Relaxed structures from a DFT study of Cu on Zr's site in HfZrO4 (P21)

They can include metastable forms and reference structures, such as a clean host or a free molecule. Learned potentials proposed many of the starting structures, and made any amorphous part.

A periodic cell (CuHf32O128Zr31, charge +3), relaxed in r2SCAN:
192
Lattice="10.1016 -10.1551 -0.0009 -10.1016 -10.1551 0.0009 -10.097 0 -10.5312" pbc="T T T"
Hf -13.983 -15.22 -10.372
Hf -8.939 -15.188 -10.387
Hf -8.918 -10.164 -10.357
Hf -3.891 -10.121 -10.363
Hf -13.97 -5.098 -10.361
Hf -8.929 -5.092 -10.371
Hf -13.987 -10.146 -10.345
O -7.903 -11.954 -9.821
O -12.959 -11.937 -9.832
O -12.956 -6.903 -9.835
O -7.894 -6.866 -9.823
O -2.814 -6.833 -9.807
O -7.848 -1.804 -9.84
O -7.912 -16.983 -9.74
O -2.748 -11.83 -9.711
O -10.293 -8.892 -9.355
O -10.303 -13.969 -9.336
O -5.237 -13.952 -9.333
O -0.183 -9.032 -9.327
O -15.426 -8.894 -9.266
O -5.257 -8.862 -9.32
O -10.289 -3.833 -9.33
O -5.235 -3.8 -9.334
O -0.148 -11.505 -9.194
O -10.276 -16.528 -9.121
O -5.214 -16.492 -9.126
O -15.337 -11.417 -9.116
O -10.285 -11.429 -9.11
O -5.225 -11.409 -9.146
O -10.29 -6.355 -9.128
O -5.225 -6.331 -9.131
O -8.265 -19.89 -8.553
O -12.992 -14.502 -8.616
O -7.936 -14.504 -8.621
O -2.888 -14.522 -8.621
O -7.944 -9.45 -8.601
O -13.012 -9.444 -8.604
O -2.933 -9.393 -8.612
O -7.932 -4.353 -8.612
Cu -8.782 -16.948 -8.079
Zr -13.961 -12.678 -8.073
Zr -8.912 -12.687 -8.051
Zr -3.937 -12.721 -8.08
O 0.694 -8.953 -8.133
Zr -8.919 -7.608 -8.067
Zr -3.885 -7.575 -8.056
Zr -8.882 -2.533 -8.076
Zr -13.958 -7.603 -8.05
Zr -1.397 -10.443 -7.88
Zr -11.324 -15.226 -7.742
Zr -6.223 -15.199 -7.735
Zr -16.287 -10.166 -7.664
Zr -11.283 -10.149 -7.73
Zr -6.233 -10.131 -7.725
Zr -6.238 -5.074 -7.731
Zr -11.271 -5.05 -7.725
O -7.186 -17.015 -7.213
O -2.183 -12.12 -7.155
O -12.261 -11.985 -7.181
O -7.185 -11.978 -7.194
O -12.268 -6.888 -7.177
O -7.203 -6.914 -7.18
O -2.166 -6.881 -7.163
O -7.213 -1.814 -7.14
O -9.926 -14.018 -6.682
O -4.857 -13.968 -6.66
O -9.921 -8.881 -6.669
O -4.862 -3.791 -6.663
O -9.899 -3.735 -6.653
O -14.98 -8.891 -6.637
O -4.832 -8.876 -6.646
O -9.825 -16.646 -6.494
O -4.885 -16.506 -6.465
O -14.97 -11.393 -6.472
O -9.897 -11.436 -6.457
O -4.818 -11.417 -6.476
O 0.145 -11.251 -6.48
O -9.898 -6.321 -6.464
O -4.858 -6.332 -6.454
O -2.058 -9.411 -6.079
O -7.259 -14.458 -5.979
O -12.305 -9.403 -5.96
O -7.237 -9.412 -5.953
O 2.761 -9.369 -6.037
O -2.201 -4.351 -5.965
O -7.241 -4.345 -5.957
O -2.169 -14.507 -5.936
Hf -6.243 -17.766 -5.433
Hf -11.275 -12.703 -5.436
Hf -6.214 -12.677 -5.437
Hf -1.138 -12.697 -5.39
Hf -11.267 -7.605 -5.436
Hf -6.219 -7.615 -5.424
Hf -1.263 -7.588 -5.413
Hf -6.185 -2.573 -5.427
Hf -8.91 -15.243 -5.109
Hf -3.866 -15.235 -5.097
Hf -8.926 -10.153 -5.091
Hf -13.96 -10.147 -5.072
Hf -3.837 -10.132 -5.109
Hf -8.915 -5.081 -5.082
Hf -3.888 -5.061 -5.087
Hf 1.296 -10.296 -5.004
O -2.847 -17.033 -4.552
O -7.88 -11.937 -4.558
O -2.798 -11.903 -4.554
O -2.87 -6.86 -4.554
O -2.844 -1.793 -4.559
O 2.231 -12.032 -4.523
O -7.889 -6.878 -4.538
O 2.229 -6.846 -4.55
O -0.071 -8.89 -4.289
O -5.239 -13.945 -4.071
O -10.297 -8.884 -4.06
O -5.217 -8.881 -4.053
O 4.844 -8.876 -4.063
O -0.184 -3.815 -4.082
O -0.184 -13.967 -4.047
O -5.247 -3.814 -4.05
O -5.228 -16.491 -3.867
O -0.185 -16.504 -3.86
O -10.285 -11.429 -3.867
O -5.192 -11.393 -3.877
O 4.875 -11.424 -3.861
O -0.201 -6.357 -3.895
O -0.13 -11.452 -3.817
O -5.234 -6.349 -3.84
O -7.941 -14.528 -3.366
O -2.892 -14.513 -3.35
O -2.816 -9.38 -3.416
O -2.903 -19.598 -3.316
O 2.153 -14.56 -3.316
O 2.203 -9.465 -3.328
O -7.936 -9.439 -3.321
O -2.885 -4.363 -3.345
Zr -3.885 -17.746 -2.807
Zr -8.912 -12.711 -2.832
Zr -3.864 -12.684 -2.805
Zr -8.921 -7.605 -2.798
Zr -3.88 -7.602 -2.77
Zr 1.192 -7.619 -2.834
Zr -3.869 -2.538 -2.788
Zr 1.205 -12.729 -2.729
Zr -6.239 -15.231 -2.475
Zr -1.191 -15.216 -2.479
Zr -11.297 -10.156 -2.485
Zr -1.19 -10.181 -2.474
Zr -6.217 -10.143 -2.477
Zr -1.178 -5.081 -2.477
Zr 3.906 -10.146 -2.437
Zr -6.231 -5.076 -2.446
O -2.163 -17.057 -1.904
O -2.154 -11.984 -1.922
O 2.907 -11.974 -1.909
O -7.239 -11.938 -1.902
O -2.168 -6.897 -1.923
O 2.887 -6.916 -1.929
O -2.191 -1.811 -1.885
O -7.244 -6.902 -1.835
O 0.157 -8.9 -1.476
O -4.87 -13.957 -1.417
O 0.165 -13.969 -1.39
O -9.917 -8.906 -1.393
O -4.878 -8.873 -1.37
O 5.258 -8.876 -1.385
O -4.874 -3.809 -1.391
O 0.176 -3.827 -1.412
O -9.934 -11.484 -1.261
O -4.856 -16.496 -1.202
O 0.193 -16.492 -1.201
O -4.849 -11.415 -1.208
O 0.196 -11.435 -1.174
O 5.265 -11.422 -1.183
O 0.2 -6.363 -1.217
O -4.868 -6.348 -1.188
O -2.208 -14.486 -0.707
O 2.834 -14.462 -0.703
O -2.22 -9.428 -0.721
O 2.854 -9.411 -0.693
O -2.216 -4.331 -0.704
O 2.843 -4.329 -0.717
O -7.234 -9.411 -0.641
O 7.954 -9.394 -0.638
Hf -1.193 -17.722 -0.211
Hf -6.189 -12.711 -0.187
Hf -1.186 -12.684 -0.152
Hf 3.869 -12.678 -0.168
Hf -1.176 -7.629 -0.184
Hf 3.864 -7.606 -0.168
Hf -1.189 -2.583 -0.179
Hf -6.223 -7.601 -0.127
Hf -8.887 -10.305 -0.019

A periodic cell (CuHf32O128Zr31, charge -2, atomic moments summing to 1 μB), relaxed in r2SCAN:
192
Lattice="10.1016 -10.1551 -0.0009 -10.1016 -10.1551 0.0009 -10.097 0 -10.5312" pbc="T T T"
Hf -13.962 -15.242 -10.353
Hf -13.985 -10.151 -10.358
Hf -3.857 -10.153 -10.351
Hf -8.926 -10.134 -10.36
Hf -13.985 -5.068 -10.353
Hf -8.921 -5.058 -10.351
Hf -8.953 -15.265 -10.312
Hf -19.024 -10.154 -10.35
O -2.899 -6.917 -9.864
O -7.952 -1.937 -9.908
O -7.908 -17.034 -9.799
O -2.864 -11.97 -9.841
O -12.941 -11.948 -9.834
O -7.889 -11.92 -9.834
O -12.947 -6.868 -9.821
O -7.899 -6.877 -9.833
O -10.231 -18.996 -9.318
O -10.446 -16.389 -9.273
O -5.246 -13.964 -9.337
O -10.274 -13.898 -9.324
O -15.358 -8.884 -9.32
O -10.294 -8.858 -9.324
O -5.247 -8.891 -9.331
O -10.302 -3.793 -9.325
O -5.24 -3.816 -9.337
O -0.213 -11.405 -9.152
O -5.221 -16.5 -9.124
O -15.323 -11.444 -9.135
O -10.282 -11.382 -9.133
O -5.224 -11.424 -9.113
O -10.282 -6.327 -9.119
O -5.243 -6.347 -9.124
O -7.933 -19.965 -8.607
O -12.984 -14.541 -8.608
O -7.945 -14.484 -8.609
O -2.89 -14.525 -8.603
O -12.996 -9.439 -8.61
O -7.943 -9.436 -8.604
O -2.867 -9.444 -8.608
O -7.956 -4.394 -8.589
Cu -8.73 -17.942 -8.15
Zr -13.95 -12.711 -8.063
Zr -8.927 -12.655 -8.068
Zr -13.977 -7.602 -8.052
Zr -8.913 -7.589 -8.063
Zr -3.858 -7.612 -8.073
Zr -8.901 -2.491 -8.09
Zr -3.856 -12.687 -8.049
Zr -11.229 -15.26 -7.737
Zr -6.302 -15.284 -7.728
Zr -16.322 -10.186 -7.718
Zr -11.286 -10.124 -7.727
Zr -6.228 -10.146 -7.732
Zr -1.097 -10.052 -7.735
Zr -6.231 -5.064 -7.728
Zr -11.277 -5.045 -7.728
O -7.227 -17.099 -7.186
O -12.257 -11.96 -7.195
O -7.209 -11.971 -7.184
O -2.144 -11.961 -7.199
O -12.259 -6.895 -7.184
O -7.203 -6.913 -7.184
O -2.177 -6.916 -7.197
O -7.159 -1.929 -7.201
O -4.889 -13.973 -6.68
O -9.91 -13.909 -6.67
O -14.941 -8.88 -6.653
O -9.917 -8.857 -6.665
O -4.863 -8.885 -6.669
O -9.908 -3.775 -6.673
O -4.868 -3.813 -6.669
O 0.251 -8.807 -6.644
O -4.865 -16.504 -6.462
O -14.937 -11.433 -6.451
O -9.91 -11.386 -6.466
O -4.849 -11.42 -6.458
O 0.217 -11.381 -6.488
O -9.904 -6.321 -6.466
O -4.856 -6.343 -6.457
O 0.052 -6.212 -6.345
O -7.26 -14.491 -5.957
O -2.205 -14.469 -5.97
O -12.297 -9.401 -5.957
O -7.249 -9.406 -5.963
O -2.173 -9.411 -5.973
O -2.225 -4.285 -5.972
O 2.898 -9.466 -5.942
O -7.236 -4.364 -5.944
Hf -6.264 -17.779 -5.469
Hf -1.165 -12.659 -5.462
Hf -11.279 -12.68 -5.444
Hf -6.223 -12.695 -5.446
Hf -11.275 -7.597 -5.434
Hf -6.219 -7.606 -5.428
Hf -1.142 -7.589 -5.445
Hf -6.222 -2.544 -5.425
Hf -8.947 -15.221 -5.093
Hf -3.889 -15.224 -5.107
Hf -13.984 -10.138 -5.088
Hf -8.926 -10.142 -5.09
Hf -3.857 -10.144 -5.106
Hf 1.168 -10.1 -5.118
Hf -8.931 -5.058 -5.094
Hf -3.863 -5.071 -5.099
O -2.849 -17.018 -4.566
O 2.197 -11.953 -4.579
O -7.9 -11.947 -4.571
O -2.843 -11.943 -4.57
O -7.901 -6.869 -4.564
O -2.841 -6.859 -4.558
O 2.187 -6.875 -4.555
O -2.844 -1.782 -4.556
O -5.244 -13.949 -4.073
O -0.2 -13.939 -4.075
O -10.293 -8.866 -4.064
O -5.239 -8.876 -4.068
O 4.854 -8.872 -4.058
O -5.239 -3.803 -4.061
O -0.205 -3.788 -4.061
O -0.202 -8.859 -4.047
O -5.232 -16.49 -3.866
O -0.186 -16.484 -3.878
O -10.279 -11.405 -3.862
O -5.225 -11.412 -3.865
O -0.18 -11.398 -3.88
O 4.872 -11.414 -3.855
O -5.237 -6.339 -3.852
O -0.169 -6.332 -3.799
O -2.895 -14.52 -3.35
O -2.889 -19.587 -3.339
O -7.946 -14.51 -3.324
O 2.152 -14.518 -3.34
O -7.94 -9.444 -3.339
O -2.894 -9.442 -3.344
O 2.155 -9.442 -3.34
O -2.893 -4.363 -3.334
Zr -3.868 -17.75 -2.795
Zr -8.919 -12.672 -2.796
Zr -3.863 -12.679 -2.804
Zr 1.182 -12.671 -2.808
Zr -8.922 -7.593 -2.797
Zr -3.869 -7.595 -2.797
Zr 1.185 -7.598 -2.782
Zr -3.867 -2.522 -2.794
Zr -6.234 -15.224 -2.478
Zr -1.181 -15.214 -2.469
Zr -11.283 -10.132 -2.455
Zr -6.228 -10.138 -2.462
Zr -1.18 -10.129 -2.471
Zr 3.871 -10.136 -2.469
Zr -6.244 -5.062 -2.45
Zr -1.185 -5.058 -2.456
O -2.153 -17.048 -1.919
O -7.193 -11.987 -1.939
O -2.152 -11.975 -1.933
O 2.893 -11.985 -1.927
O -7.204 -6.912 -1.916
O -2.164 -6.901 -1.909
O 2.9 -6.909 -1.92
O -2.158 -1.826 -1.921
O -4.87 -13.958 -1.414
O 0.171 -13.948 -1.408
O -9.922 -8.867 -1.401
O -4.866 -8.877 -1.399
O 0.177 -8.872 -1.39
O 5.238 -8.877 -1.399
O -4.872 -3.8 -1.404
O 0.183 -3.797 -1.396
O -4.858 -16.49 -1.203
O 0.229 -16.489 -1.248
O -9.906 -11.412 -1.21
O -4.849 -11.417 -1.203
O 0.198 -11.406 -1.205
O 5.24 -11.415 -1.19
O -4.862 -6.338 -1.188
O 0.192 -6.333 -1.172
O -2.208 -14.477 -0.705
O 2.839 -14.499 -0.693
O -7.25 -9.411 -0.693
O -2.206 -9.41 -0.696
O 2.847 -9.4 -0.702
O 7.916 -9.428 -0.687
O 2.866 -4.366 -0.698
O -2.204 -4.331 -0.69
Hf -6.22 -12.71 -0.179
Hf -1.166 -12.685 -0.173
Hf 3.871 -12.701 -0.162
Hf -1.181 -7.603 -0.161
Hf 3.885 -7.607 -0.167
Hf -1.175 -2.522 -0.165
Hf -1.136 -17.735 -0.142
Hf -6.251 -7.606 -0.144

A periodic cell (CuHf32O128Zr31, atomic moments summing to 0.9 μB), relaxed in r2SCAN:
192
Lattice="10.1016 -10.1551 -0.0009 -10.1016 -10.1551 0.0009 -10.097 0 -10.5312" pbc="T T T"
Hf -13.969 -15.234 -10.356
Hf -19.016 -10.155 -10.407
Hf -13.959 -10.164 -10.357
Hf -3.861 -10.156 -10.354
Hf -8.924 -10.141 -10.359
Hf -13.981 -5.072 -10.358
Hf -8.926 -5.061 -10.353
Hf -8.98 -15.25 -10.324
O -2.883 -6.896 -9.853
O -7.964 -17.158 -9.773
O -12.938 -11.953 -9.831
O -2.856 -11.964 -9.83
O -7.893 -11.935 -9.831
O -12.957 -6.874 -9.825
O -7.895 -6.864 -9.825
O -7.893 -1.8 -9.846
O -10.177 -18.962 -9.298
O -5.257 -13.972 -9.324
O -10.287 -13.92 -9.328
O -15.344 -8.901 -9.319
O -10.289 -8.863 -9.331
O -5.239 -8.89 -9.331
O -10.295 -3.777 -9.323
O -5.24 -3.812 -9.335
O -10.387 -16.434 -9.219
O -0.192 -11.378 -9.158
O -5.251 -16.513 -9.141
O -15.303 -11.445 -9.121
O -10.28 -11.395 -9.131
O -5.22 -11.426 -9.115
O -10.287 -6.325 -9.115
O -5.242 -6.344 -9.124
O -7.937 -19.806 -8.605
O -12.986 -14.543 -8.608
O -7.962 -14.52 -8.617
O -2.895 -14.528 -8.608
O -12.985 -9.434 -8.61
O -7.938 -9.438 -8.605
O -2.857 -9.431 -8.614
O -7.949 -4.357 -8.598
Cu -8.778 -18.019 -8.216
Zr -13.935 -12.722 -8.055
Zr -8.927 -12.66 -8.064
Zr -13.975 -7.607 -8.063
Zr -8.915 -7.593 -8.064
Zr -3.868 -7.601 -8.066
Zr -8.914 -2.497 -8.071
Zr -3.856 -12.689 -8.049
Zr -6.29 -15.251 -7.758
Zr -11.24 -15.256 -7.724
Zr -16.269 -10.188 -7.709
Zr -11.276 -10.128 -7.727
Zr -6.227 -10.148 -7.731
Zr -1.135 -10.085 -7.737
Zr -6.238 -5.066 -7.729
Zr -11.283 -5.045 -7.724
O -7.307 -17.187 -7.276
O -12.252 -11.959 -7.19
O -7.204 -11.984 -7.191
O -2.14 -11.961 -7.199
O -12.286 -6.882 -7.173
O -7.211 -6.906 -7.176
O -2.183 -6.911 -7.19
O -7.183 -1.875 -7.191
O -4.887 -13.985 -6.686
O -9.915 -13.913 -6.671
O -14.937 -8.898 -6.66
O -9.918 -8.857 -6.663
O -4.849 -8.89 -6.666
O 0.289 -8.773 -6.74
O -9.915 -3.771 -6.666
O -4.879 -3.81 -6.668
O -4.957 -16.524 -6.475
O -9.901 -11.39 -6.466
O -4.844 -11.429 -6.458
O 0.21 -11.368 -6.479
O -9.913 -6.321 -6.461
O -4.86 -6.342 -6.452
O -14.937 -11.434 -6.449
O 0.054 -6.215 -6.346
O -7.263 -14.513 -5.979
O -2.217 -14.465 -5.969
O 2.905 -9.482 -5.953
O -12.293 -9.403 -5.955
O -7.244 -9.408 -5.963
O -2.136 -9.417 -5.972
O -7.25 -4.347 -5.951
O -2.23 -4.284 -5.974
Hf -6.277 -17.817 -5.447
Hf -11.275 -12.68 -5.441
Hf -6.225 -12.703 -5.449
Hf -1.165 -12.664 -5.449
Hf -11.277 -7.601 -5.432
Hf -6.218 -7.611 -5.428
Hf -1.151 -7.571 -5.442
Hf -6.22 -2.545 -5.425
Hf -8.95 -15.219 -5.095
Hf -3.901 -15.239 -5.112
Hf -13.967 -10.149 -5.082
Hf -8.922 -10.143 -5.091
Hf -3.851 -10.147 -5.106
Hf 1.201 -10.136 -5.101
Hf -8.93 -5.064 -5.089
Hf -3.869 -5.066 -5.097
O -2.866 -17.026 -4.576
O 2.202 -11.954 -4.567
O -7.893 -11.949 -4.569
O -2.837 -11.938 -4.568
O -2.838 -6.854 -4.559
O 2.189 -6.878 -4.577
O -2.841 -1.783 -4.55
O -7.893 -6.867 -4.545
O -5.246 -13.957 -4.079
O -0.201 -13.945 -4.068
O -10.293 -8.867 -4.059
O -5.232 -8.881 -4.069
O -0.174 -8.869 -4.097
O 4.853 -8.874 -4.066
O -5.245 -3.804 -4.058
O -0.207 -3.791 -4.062
O -5.242 -16.495 -3.864
O -0.192 -16.489 -3.871
O -10.274 -11.407 -3.86
O -5.217 -11.419 -3.869
O -0.171 -11.407 -3.871
O 4.874 -11.417 -3.853
O -5.24 -6.346 -3.843
O -0.169 -6.34 -3.801
O -2.904 -14.529 -3.36
O -2.881 -9.436 -3.354
O -2.894 -19.588 -3.327
O -7.942 -14.516 -3.332
O 2.15 -14.524 -3.331
O -7.936 -9.437 -3.336
O 2.171 -9.443 -3.343
O -2.897 -4.364 -3.332
Zr -3.877 -17.744 -2.796
Zr -8.914 -12.685 -2.803
Zr -3.86 -12.686 -2.807
Zr 1.182 -12.679 -2.797
Zr -8.929 -7.595 -2.8
Zr -3.859 -7.597 -2.801
Zr 1.187 -7.601 -2.786
Zr -3.867 -2.528 -2.791
Zr -6.236 -15.221 -2.472
Zr -1.191 -15.211 -2.474
Zr -6.222 -10.151 -2.477
Zr -11.285 -10.136 -2.463
Zr -1.175 -10.139 -2.48
Zr 3.875 -10.147 -2.456
Zr -1.183 -5.061 -2.458
Zr -6.244 -5.064 -2.445
O -2.157 -17.052 -1.919
O -7.201 -11.984 -1.924
O -2.15 -11.981 -1.934
O 2.896 -11.997 -1.919
O -7.232 -6.906 -1.854
O -2.162 -6.902 -1.91
O 2.895 -6.903 -1.919
O -2.159 -1.818 -1.917
O -4.871 -13.955 -1.411
O 0.177 -13.956 -1.396
O -9.916 -8.874 -1.397
O -4.865 -8.877 -1.396
O 0.177 -8.876 -1.41
O 5.245 -8.881 -1.399
O -4.88 -3.804 -1.396
O 0.178 -3.798 -1.397
O -4.86 -16.493 -1.199
O 0.208 -16.491 -1.232
O -9.9 -11.421 -1.214
O -4.843 -11.419 -1.203
O 0.201 -11.411 -1.203
O 5.243 -11.421 -1.186
O -4.853 -6.344 -1.198
O 0.193 -6.337 -1.173
O -2.206 -14.481 -0.709
O 2.839 -14.525 -0.671
O -7.232 -9.429 -0.7
O -2.198 -9.415 -0.703
O 2.849 -9.404 -0.7
O 7.943 -9.423 -0.66
O -2.209 -4.326 -0.692
O 2.849 -4.329 -0.694
Hf -1.159 -17.722 -0.156
Hf -6.202 -12.698 -0.175
Hf -1.169 -12.682 -0.176
Hf 3.869 -12.701 -0.158
Hf -6.2 -7.638 -0.162
Hf -1.178 -7.606 -0.164
Hf 3.881 -7.609 -0.164
Hf -1.179 -2.525 -0.168

A periodic cell (CuHf32O128Zr31, charge +2, atomic moments summing to 0.9 μB), relaxed in r2SCAN:
192
Lattice="10.1016 -10.1551 -0.0009 -10.1016 -10.1551 0.0009 -10.097 0 -10.5312" pbc="T T T"
Hf -13.972 -15.222 -10.352
Hf -8.958 -15.156 -10.371
Hf -19.004 -10.21 -10.437
Hf -13.946 -10.182 -10.355
Hf -3.886 -10.151 -10.364
Hf -8.925 -10.144 -10.376
Hf -13.946 -5.07 -10.373
Hf -8.927 -5.073 -10.363
O -12.949 -11.962 -9.837
O -7.903 -11.921 -9.85
O -2.841 -11.944 -9.833
O -12.952 -6.888 -9.839
O -7.892 -6.865 -9.832
O -2.836 -6.86 -9.836
O -7.871 -1.776 -9.831
O -7.717 -16.947 -9.659
O -0.259 -8.935 -9.369
O -10.325 -13.996 -9.341
O -5.238 -13.944 -9.341
O -15.355 -8.901 -9.313
O -10.291 -8.881 -9.347
O -5.257 -8.876 -9.34
O -10.294 -3.8 -9.333
O -5.242 -3.805 -9.337
O -0.184 -11.426 -9.163
O -10.212 -16.596 -9.114
O -5.208 -16.487 -9.15
O -15.319 -11.432 -9.122
O -10.293 -11.429 -9.145
O -5.232 -11.414 -9.135
O -10.29 -6.342 -9.114
O -5.234 -6.34 -9.129
O -7.921 -14.424 -8.682
O -8.058 -19.674 -8.617
O -12.99 -14.536 -8.608
O -2.889 -14.516 -8.625
O -2.916 -9.455 -8.612
O -12.993 -9.432 -8.611
O -7.946 -9.443 -8.614
O -7.942 -4.349 -8.611
Cu -9.146 -18.11 -8.407
O -7.62 -17.049 -8.199
Zr -13.951 -12.711 -8.056
Zr -8.918 -12.655 -8.07
Zr -3.856 -12.668 -8.077
Zr -13.97 -7.617 -8.067
Zr -8.916 -7.602 -8.069
Zr -3.884 -7.6 -8.063
Zr -8.925 -2.521 -8.066
Zr -6.218 -15.114 -7.823
Zr -11.261 -15.274 -7.707
Zr -16.326 -10.159 -7.728
Zr -1.231 -10.182 -7.74
Zr -11.274 -10.137 -7.74
Zr -6.236 -10.138 -7.739
Zr -11.286 -5.054 -7.729
Zr -6.242 -5.067 -7.735
O -12.266 -11.953 -7.189
O -7.2 -11.982 -7.201
O -2.15 -12.005 -7.189
O -12.327 -6.864 -7.159
O -7.221 -6.897 -7.172
O -2.188 -6.916 -7.195
O -7.224 -1.801 -7.178
O 0.138 -8.841 -6.751
O -4.852 -13.971 -6.698
O -9.919 -13.927 -6.694
O -9.925 -8.863 -6.675
O -4.862 -8.883 -6.667
O -9.924 -3.789 -6.667
O -4.885 -3.799 -6.671
O -14.959 -8.889 -6.647
O -5.143 -16.525 -6.497
O -14.974 -11.411 -6.466
O -9.898 -11.396 -6.478
O -4.853 -11.429 -6.471
O 0.19 -11.398 -6.473
O -9.925 -6.334 -6.455
O -4.864 -6.338 -6.462
O 0.058 -6.242 -6.35
O -7.266 -14.509 -6.055
O -2.215 -14.491 -5.962
O -12.289 -9.408 -5.969
O -7.252 -9.404 -5.97
O -2.181 -9.436 -5.979
O 2.836 -9.327 -6.041
O -7.265 -4.322 -5.967
O -2.223 -4.3 -5.992
Hf -11.265 -12.69 -5.457
Hf -6.227 -12.702 -5.453
Hf -1.169 -12.691 -5.432
Hf -11.276 -7.611 -5.43
Hf -6.219 -7.612 -5.433
Hf -1.161 -7.588 -5.449
Hf -6.221 -2.541 -5.43
Hf -6.172 -17.868 -5.295
Hf -3.896 -15.26 -5.12
Hf -8.939 -15.217 -5.125
Hf -13.934 -10.186 -5.096
Hf -3.875 -10.16 -5.103
Hf -8.924 -10.144 -5.101
Hf 1.197 -10.141 -5.131
Hf -8.927 -5.075 -5.094
Hf -3.876 -5.063 -5.104
O 2.225 -6.86 -4.7
O -2.889 -17.052 -4.593
O -7.889 -11.951 -4.58
O -2.843 -11.95 -4.568
O 2.217 -11.915 -4.568
O -2.838 -6.85 -4.572
O -2.839 -1.802 -4.568
O -7.883 -6.861 -4.526
O -5.246 -13.981 -4.099
O -0.195 -13.953 -4.062
O -10.284 -8.87 -4.067
O -5.239 -8.888 -4.067
O -0.156 -8.881 -4.123
O -5.247 -3.807 -4.066
O -0.201 -3.802 -4.079
O 4.902 -8.914 -4.029
O -10.271 -11.418 -3.876
O -5.229 -11.435 -3.872
O -0.168 -11.413 -3.877
O 4.882 -11.429 -3.859
O -5.241 -6.35 -3.858
O -5.217 -16.522 -3.834
O -0.185 -16.496 -3.85
O -0.14 -6.351 -3.813
O -7.925 -14.517 -3.367
O -2.905 -14.548 -3.375
O -2.877 -9.437 -3.367
O 2.223 -9.4 -3.409
O -2.867 -19.6 -3.338
O 2.161 -14.51 -3.346
O -7.931 -9.436 -3.336
O -2.892 -4.374 -3.345
Zr -3.848 -17.765 -2.77
Zr -8.912 -12.7 -2.82
Zr -3.86 -12.698 -2.817
Zr 1.187 -12.67 -2.811
Zr -8.912 -7.603 -2.793
Zr -3.831 -7.596 -2.838
Zr 1.196 -7.608 -2.811
Zr -3.862 -2.542 -2.795
Zr -6.234 -15.218 -2.469
Zr -1.185 -15.199 -2.481
Zr -11.27 -10.156 -2.483
Zr -6.224 -10.163 -2.485
Zr 3.876 -10.161 -2.453
Zr -1.177 -10.147 -2.489
Zr -6.235 -5.061 -2.468
Zr -1.168 -5.074 -2.477
O 2.901 -6.9 -1.953
O -2.135 -17.05 -1.943
O -7.217 -11.97 -1.917
O -2.153 -11.995 -1.938
O 2.89 -11.976 -1.927
O -2.141 -6.917 -1.93
O -2.161 -1.822 -1.923
O -7.243 -6.882 -1.79
O -4.868 -13.957 -1.415
O 0.189 -13.946 -1.399
O -9.911 -8.884 -1.406
O -4.836 -8.887 -1.406
O 0.188 -8.877 -1.446
O 5.243 -8.888 -1.397
O -4.881 -3.809 -1.401
O 0.188 -3.809 -1.413
O -4.845 -16.5 -1.192
O 0.219 -16.488 -1.169
O -9.905 -11.441 -1.227
O -4.847 -11.421 -1.209
O 0.195 -11.413 -1.216
O 5.243 -11.426 -1.196
O -4.804 -6.342 -1.237
O 0.202 -6.346 -1.182
O -2.203 -14.488 -0.722
O 2.836 -14.476 -0.71
O -7.231 -9.394 -0.692
O -2.186 -9.436 -0.706
O 2.84 -9.398 -0.723
O 7.914 -9.398 -0.692
O -2.194 -4.335 -0.709
O 2.848 -4.328 -0.708
Hf -1.202 -17.743 -0.207
Hf -6.198 -12.699 -0.178
Hf -1.181 -12.681 -0.184
Hf 3.862 -12.678 -0.176
Hf -6.069 -7.654 -0.233
Hf -1.169 -7.616 -0.179
Hf 3.876 -7.605 -0.174
Hf -1.176 -2.545 -0.18

A periodic cell (CuHf16O64Zr15, charge -3), relaxed in r2SCAN:
96
Lattice="-0.0046 0 10.5321 10.0993 0 5.2652 -0.0023 10.1551 5.266" pbc="T T T"
O 2.115 0.328 1.944
Cu 1.299 2.576 2.506
O 2.964 3.252 3.37
O 0.188 6.399 3.847
O 0.161 1.285 3.941
O 5.244 1.28 3.883
O 0.037 3.933 4.196
O 7.867 0.739 4.547
O 2.878 0.702 4.596
O 2.847 5.793 4.569
Hf 3.848 2.552 5.056
Hf 6.21 0.013 5.445
Hf 1.135 0.07 5.404
Hf 1.151 5.087 5.434
O 2.128 8.212 5.884
O 7.21 3.248 5.957
O 2.171 3.266 5.962
O 9.819 1.206 6.426
O 4.829 1.272 6.482
O 4.847 6.346 6.452
O 4.85 3.818 6.669
O 2.125 0.706 7.197
O 7.185 0.7 7.195
O 2.132 5.761 7.212
O 7.201 5.772 7.197
Zr 6.213 2.542 7.729
Zr 1.189 7.649 7.711
Zr 6.229 7.613 7.733
Zr 1.177 2.569 7.753
Zr 8.967 5.042 8.048
Zr 3.844 0.03 8.07
Zr 8.976 0.089 8.06
Zr 3.844 5.09 8.07
Zr 3.837 10.149 8.077
O 2.918 3.228 8.579
O 7.902 3.235 8.602
O 2.929 8.241 8.587
O 7.931 8.341 8.589
O 0.165 1.307 9.142
O 5.22 1.265 9.137
O 5.221 6.344 9.108
O 0.164 6.376 9.121
O 0.229 3.831 9.323
O 5.235 3.818 9.347
O 0.202 8.905 9.306
O 5.237 8.883 9.343
O 7.862 0.733 9.827
O 2.817 0.77 9.849
O 2.836 5.826 9.828
O 7.873 5.862 9.82
Hf 8.94 2.545 10.348
Hf 8.915 7.629 10.349
Hf 3.852 2.561 10.393
Hf 3.853 7.605 10.369
Hf 1.136 0.018 10.745
Hf 6.196 0.006 10.7
Hf 6.234 5.08 10.7
Hf 1.168 5.058 10.759
O 7.266 3.29 11.247
O 2.299 3.427 11.203
O 2.177 8.386 11.202
O 7.225 8.351 11.216
O 9.88 6.348 11.721
O 4.876 6.351 11.695
O 4.821 1.272 11.75
O 9.869 1.307 11.778
O 9.874 8.86 11.923
O 4.924 3.812 11.953
O 9.926 3.822 11.991
O 4.848 8.89 11.951
O 7.181 0.703 12.447
O 2.167 5.894 12.45
O 7.216 5.794 12.462
Zr 6.241 2.553 13.029
Zr 6.225 7.621 13.001
Zr 1.152 7.684 12.974
Zr 8.902 0.049 13.349
Zr 3.786 4.995 13.326
Zr 8.929 5.095 13.336
O 7.955 3.255 13.891
O 7.933 8.335 13.866
O 2.876 8.354 13.864
O 5.203 6.341 14.371
O 5.29 3.813 14.608
O 0.165 8.928 14.581
O 5.226 8.89 14.595
O 7.887 5.832 15.105
Hf 3.854 7.589 15.601
Hf 8.921 7.641 15.605
Hf 8.966 2.569 15.683
Hf 6.218 5.069 15.972
O 7.225 8.346 16.484
O 9.899 6.409 17.006
O 9.807 3.875 17.105
O 4.843 8.872 17.192
O 9.88 8.939 17.166
